Relaxed structures from a DFT study of gaseous Al(OSiH3); name: (siloxo)aluminium

They can include metastable forms and fragments. An ion may have rearranged or come apart. Learned potentials proposed many of the starting structures.

The neutral form of Al(OSiH3) (1 Al, 3 H, 1 O and 1 Si atoms, singlet), relaxed in ωB97X-D3(BJ):
6
pbc="F F F"
Al -0.512 -2.685 -0.371
Si 0.106 0.555 0.077
O -0.194 -1.033 -0.144
H -1.098 1.356 -0.262
H 0.469 0.817 1.492
H 1.228 0.991 -0.792

The cation of Al(OSiH3) (1 Al, 3 H, 1 O and 1 Si atoms, charge +1, doublet), relaxed in ωB97X-D3(BJ):
6
pbc="F F F"
Al -0.474 -2.611 -0.364
Si 0.112 0.619 0.086
O -0.191 -1.039 -0.145
H -1.136 1.31 -0.278
H 0.455 0.77 1.511
H 1.233 0.951 -0.81
